Relaxed point defects in Pd2TaPt (I4/mmm)

Each is one defect in a periodic cell, named by the atoms that it adds and removes. Nearby atoms may have rearranged, and its site needn't be the most stable one. Unless it was free, the lattice is the bulk crystal's, which may come from another functional.

One Pd vacancy (Pd31Pt16Ta16), relaxed in r2SCAN:
63
Lattice="7.7698 7.7698 0 0 -7.7698 8.1281 15.5396 -15.5396 16.2563" pbc="T T T"
Pd 5.827 3.885 2.032
Pt 0 -3.883 4.063
Ta 1.941 -1.938 4.06
Pt 3.884 -0.004 4.062
Pd 1.946 -3.89 6.098
Pd 5.832 -3.881 6.094
Pd 3.885 -1.942 6.096
Pd 7.77 -1.932 6.107
Pd 9.716 0.005 6.098
Pd 7.77 1.942 6.084
Pd 11.666 1.942 6.085
Ta 3.881 -7.768 8.133
Pt 5.826 -5.827 8.13
Pt 9.714 -5.827 8.13
Ta 7.77 -3.879 8.131
Ta 11.659 -3.886 8.133
Pt 9.716 -1.941 8.13
Pt 13.593 -1.944 8.13
Ta 15.54 -0.006 8.131
Pd 11.673 -5.827 10.146
Pd 3.885 -9.712 10.16
Pd 5.827 -7.77 10.16
Pd 9.713 -7.77 10.16
Pd 7.77 -5.827 10.16
Pd 9.713 -3.885 10.16
Pd 13.649 -3.936 10.16
Pd 15.54 -1.961 10.174
Pt 3.886 -11.65 12.19
Pt 11.653 -11.65 12.19
Ta 5.829 -9.717 12.188
Ta 9.711 -9.717 12.188
Pt 7.77 -7.771 12.191
Pt 11.656 -7.774 12.19
Pt 15.54 -7.708 12.18
Ta 9.718 -5.827 12.189
Ta 13.62 -5.827 12.175
Pt 15.54 -3.947 12.18
Pd 7.77 -13.597 14.236
Pd 9.707 -11.651 14.222
Pd 13.593 -11.66 14.226
Pd 11.655 -9.712 14.224
Pd 15.54 -9.723 14.235
Pd 13.602 -7.774 14.222
Pd 17.477 -7.774 14.222
Pd 19.414 -5.827 14.213
Ta 11.659 -15.538 16.261
Ta 15.54 -15.517 16.273
Pt 13.659 -13.597 16.268
Pt 17.42 -13.597 16.268
Ta 15.54 -11.677 16.273
Ta 19.42 -11.656 16.261
Pt 17.486 -9.714 16.259
Pt 21.363 -9.711 16.259
Pd 11.655 -17.482 18.288
Pd 15.54 -17.463 18.302
Pd 13.649 -15.488 18.288
Pd 17.431 -15.488 18.288
Pd 19.406 -13.597 18.275
Pd 17.431 -11.706 18.288
Ta 13.599 -17.478 20.316
Ta 17.46 -13.597 20.303
Ta 21.361 -13.597 20.317
Pd 21.363 -15.535 22.354
